Relaxed surfaces of BaZnF4 (Cmc21)

Miller indices refer to the conventional cell with roughly a = 4.2 Å, b = 14.6 Å, c = 5.8 Å. A slab's termination, or an adsorbate's site, needn't be the most stable one. Unless it was free, the lattice is the bulk crystal's, which may come from another functional.

A (010) slab (4 Ba, 16 F and 4 Zn atoms), relaxed in r2SCAN:
24
Lattice="4.2123 0 0 0 5.8218 0 0 0 28.8149" pbc="T T F"
F 0 1.638 8.005
F 0 4.629 8.419
Ba 2.106 0.247 8.94
Zn 0 2.966 9.419
F 2.106 2.909 9.66
F 0 1.15 10.538
F 0 3.975 11.161
F 2.106 5.758 11.895
Zn 0 5.8 12.12
Ba 2.106 3.067 12.866
F 0 1.53 13.321
F 0 4.58 13.67
F 2.106 1.669 15.145
F 2.106 4.441 15.494
Ba 0 0.156 15.949
Zn 2.106 2.889 16.695
F 0 2.847 16.92
F 2.106 1.064 17.654
F 2.106 4.061 18.277
F 0 5.82 19.155
Zn 2.106 0.055 19.396
Ba 0 3.158 19.875
F 2.106 1.718 20.396
F 2.106 4.549 20.81

A (111) slab (8 Ba, 32 F and 8 Zn atoms), relaxed in r2SCAN with the first 20 atoms held:
48
Lattice="7.1858 0 0 1.2346 7.448 0 0 0 28.4004" pbc="T T F"
Zn 1.245 1.629 11.808
F 3.885 4.798 11.846
F 3.312 7.302 12.009
Ba 5.015 2.426 12.127
Ba 1.422 5.35 12.816
Zn 4.838 6.206 12.885
F 2.52 2.561 12.975
F 7.146 1.106 13.4
F 6.113 4.852 13.514
F 4.435 0.258 13.857
F 3.553 5.965 14.544
F 5.009 2.571 14.827
Zn 5.962 0.847 15.13
F 1.416 4.017 15.168
F 8.028 6.52 15.33
Ba 2.546 1.645 15.449
Ba 6.139 4.568 16.137
Zn 2.369 5.425 16.207
F 7.237 1.779 16.297
F 4.677 0.324 16.722
F 2.734 3.598 7.766
F 0.676 0.241 8.325
F 4.685 0.754 8.496
F 6.49 5.611 8.463
Zn 3.754 2.353 8.689
Ba 7.567 3.274 8.888
Zn 7.535 7.014 9.361
F 5.025 3.497 9.546
Ba 4.009 6.206 9.486
F 1.528 5.494 10.042
F 2.504 1.859 10.107
F 6.841 1.075 10.561
F 6.014 6.753 11.086
F 7.508 3.364 11.428
F 3.655 4.026 16.769
F 3.19 6.977 17.005
F 1.177 5.036 17.793
F 2.435 1.805 18.104
Zn 3.46 0.067 18.537
F 5.585 5.73 18.515
F 6.111 3.309 18.605
Ba 7.203 0.855 18.974
Ba 3.526 3.83 19.347
Zn 7.212 4.712 19.434
F 4.603 1.261 19.569
F 3.316 6.669 19.652
F 1.111 3.263 20.177
F 7.633 6.256 20.364

A (110) slab (6 Ba, 24 F and 6 Zn atoms), relaxed in r2SCAN with the first 16 atoms held:
36
Lattice="5.8218 0 0 0 7.5496 0 0 0 27.7072" pbc="T T F"
Zn 2.924 5.739 11.476
F 1.04 6.57 11.717
F 3.951 7.354 11.945
Zn 0.013 0.636 12.186
F 1.587 1.764 12.514
F 4.659 2.181 12.635
Ba 0.232 4.336 13.261
F 2.861 5.29 13.539
F 5.772 7.459 14.169
Ba 3.143 0.864 14.446
F 1.748 3.019 15.072
F 4.498 3.436 15.193
Zn 2.924 4.564 15.521
F 1.04 5.395 15.762
F 3.951 6.179 15.99
Zn 0.013 7.01 16.231
F 0.135 0.002 7.613
Zn 0.172 1.718 8.278
F 1.606 2.945 8.415
F 4.696 3.094 8.443
Ba 0.342 5.42 9.149
F 2.737 6.479 9.609
F 5.798 1.116 10.185
Ba 3.15 2.051 10.388
F 1.744 4.156 11.033
F 4.523 4.605 11.058
F 1.612 0.594 16.649
F 4.655 1.043 16.674
Ba 0.239 3.149 17.319
F 2.887 4.084 17.522
F 5.648 6.271 18.098
Ba 3.253 7.329 18.558
F 1.785 2.105 19.264
F 4.517 2.254 19.292
Zn 3.083 3.481 19.43
F 3.046 5.197 20.094

A (021) slab (6 Ba, 24 F and 6 Zn atoms), relaxed in r2SCAN with the first 12 atoms held:
36
Lattice="4.2123 0 0 -2.1061 9.2981 0 0 0 28.8336" pbc="T T F"
Zn 0 8.477 12.439
F 2.106 8.325 12.481
F 2.106 1.08 12.931
F 0 4.737 13.727
Ba 0 1.801 14.348
F 0 7.808 14.293
Ba 2.106 5.965 14.737
F 2.106 3.342 15.054
F 2.106 0.97 16.051
F 2.106 8.387 16.165
Zn 0 8.313 16.304
F 0 6.322 16.394
F 0 6.97 7.944
F 2.106 5.134 8.414
Zn 0 5.167 8.473
F 0 3.389 8.947
F 0 0.741 9.201
Ba 2.106 7.585 9.51
Ba 2.106 2.105 10.052
F 0 5.944 10.47
F 0 8.711 10.566
F 0 2.64 11.65
F 2.106 4.597 11.686
Zn 0 4.549 11.822
F 0 2.702 16.847
Zn 2.106 2.88 17.006
F 2.106 4.759 17.477
F 0 8.367 18.252
F 2.106 1.957 18.696
Ba 0 5.602 19.112
Ba 0 0.235 19.366
F 2.106 7.054 19.67
F 0 2.71 20.479
F 2.106 4.512 20.5
Zn 2.106 2.665 20.629
F 2.106 0.821 21.047

A (112) slab (10 Ba, 40 F and 10 Zn atoms), relaxed in r2SCAN with the first 23 atoms held:
60
Lattice="7.5496 0 0 -2.3502 9.967 0 0 0 27.4407" pbc="T T F"
F 3.436 5.144 11.626
F -1.37 6.11 11.648
F 4.115 8.04 11.694
F 1.844 9.935 11.686
Ba 4.336 2.667 11.761
F -0.091 3.568 12.062
F 1.764 1.269 12.424
Ba -0.311 8.612 12.453
F 1.005 6.257 12.625
Zn 3.389 9.612 12.903
Zn -0.539 5.206 13.318
F 5.395 4.225 13.877
F 3.019 3.251 14.049
F 2.261 8.427 13.989
F 5.004 9.394 14.01
F 5.29 1.356 14.057
Ba 3.161 5.95 14.123
F -1.266 6.851 14.425
Ba 0.864 1.928 14.815
F 0.589 4.552 14.787
F -0.17 9.54 14.988
Zn 4.564 2.929 15.266
Zn -1.715 8.489 15.681
F 0.935 9.412 7.86
F -0.001 4.445 7.959
Zn 6.138 3.431 8.405
F 5.519 1.745 8.549
Zn -0.507 8.873 8.87
F 5.585 7.661 9.113
F 3.153 6.626 9.29
Ba 3.122 9.218 9.429
F 0.813 0.303 9.715
F 5.198 4.427 9.706
F 0.715 7.947 10.093
F 1.977 2.916 10.156
Ba 1.121 5.353 10.242
Zn 4.626 6.332 10.53
Zn 0.629 1.898 11.046
F 6.468 1.053 11.346
F 4.203 7.546 16.129
F 6.259 2.724 16.196
F 3.433 1.732 16.318
F 4.147 4.651 16.337
F 1.898 6.406 16.429
F 0.024 0.163 16.752
Ba 1.844 9.091 16.765
F -0.562 7.801 17.12
F 0.977 2.809 17.327
Ba -0.297 5.171 17.312
Zn 3.467 6.084 17.744
Zn 6.88 1.971 18.13
F 5.475 0.688 18.473
F 5.248 6.253 18.591
F 2.288 4.859 18.708
F 3.073 7.796 18.664
F 0.304 9.861 18.743
Ba 3.146 2.4 18.798
F 5.779 3.432 18.783
Ba 5.457 8.87 19.043
F 0.507 1.434 19.608

A (001) slab (4 Ba, 16 F and 4 Zn atoms), relaxed in r2SCAN with the first 9 atoms held:
24
Lattice="4.2123 0 0 -2.1061 7.2499 0 0 0 27.2827" pbc="T T F"
F 0 1.129 11.925
Zn 2.106 1.274 11.987
Ba 2.106 5.127 12.206
F 0 6.842 13.014
F 2.106 2.448 13.561
F 0 4.367 13.722
F 2.106 6.121 14.835
Zn 0 5.976 14.898
Ba 0 2.123 15.117
F 0 4.204 7.959
F 2.106 0.407 8.469
Zn 0 5.788 9.004
Ba 0 1.899 9.092
F 2.106 6.238 9.472
F 2.106 2.468 10.491
F 0 4.75 10.648
F 2.106 0.462 15.707
F 0 4.805 16.447
F 2.106 2.931 16.488
F 0 1.208 17.607
Zn 2.106 1.474 17.967
Ba 2.106 5.288 17.953
F 0 6.842 18.539
F 2.106 3.01 19.109

A (132) slab (10 Ba, 40 F and 10 Zn atoms), relaxed in r2SCAN with the first 19 atoms held:
60
Lattice="9.5336 0 0 -4.1174 8.6908 0 0 0 25.939" pbc="T T F"
F 7.097 2.781 11.076
F 1.411 1.859 11.239
Zn -0.495 2.359 11.229
F 3.537 3.796 11.189
F 3.498 6.591 11.602
F 8.645 0.521 12.192
Zn 3.22 1.994 12.244
Ba 1.235 5.419 12.84
F -1.323 6.079 12.808
F 5.074 1.892 12.882
F -0.428 3.371 12.911
Ba 6.242 4.248 13.101
F 2.049 7.969 13.222
F 2.606 0.293 13.335
F 5.896 7.046 13.385
Zn 3.99 7.547 13.375
F 2.567 3.088 13.747
F 3.597 5.708 14.337
Zn -1.828 7.181 14.39
F 7.959 1.979 7.058
F 1.385 0.68 7.956
Zn -0.461 1.019 8.15
F -0.91 5.791 8.234
F 4.36 4.737 8.387
Ba 6.885 3.896 8.523
F 2.062 7.549 8.604
F 5.303 2.002 8.833
Ba 2.844 2.569 8.846
Zn 0.703 6.343 8.95
F -0.254 2.759 9.326
F 1.915 4.956 9.609
F 4.647 8.58 9.613
Zn 3.912 5.463 10.11
F 5.897 5.519 10.496
F 3.593 0.857 10.626
F 0.19 6.922 10.734
Ba 6.163 0.311 10.81
Ba -2.5 7.831 11.089
F 7.234 2.635 14.877
Ba 0.159 1.983 15.1
F 0.004 7.106 15.057
F 4.057 8.545 15.059
F 1.149 4.499 15.259
F -2.377 5.437 15.271
F 4.968 3.748 15.528
Ba 5.456 0.742 15.581
Zn 3.055 3.955 15.593
F -2.709 8.249 15.779
F 2.594 2.058 16.384
Zn 6.884 3.81 16.698
F -0.702 3.516 16.998
Ba 4.713 6.766 16.951
F 2.274 7.53 17.035
F 2.912 4.872 17.302
Ba 0.355 5.848 17.337
Zn 2.117 0.478 17.444
F 6.196 2.222 17.459
F -0.384 8.357 17.735
F 6.753 5.391 17.842
F 0.387 0.346 18.046
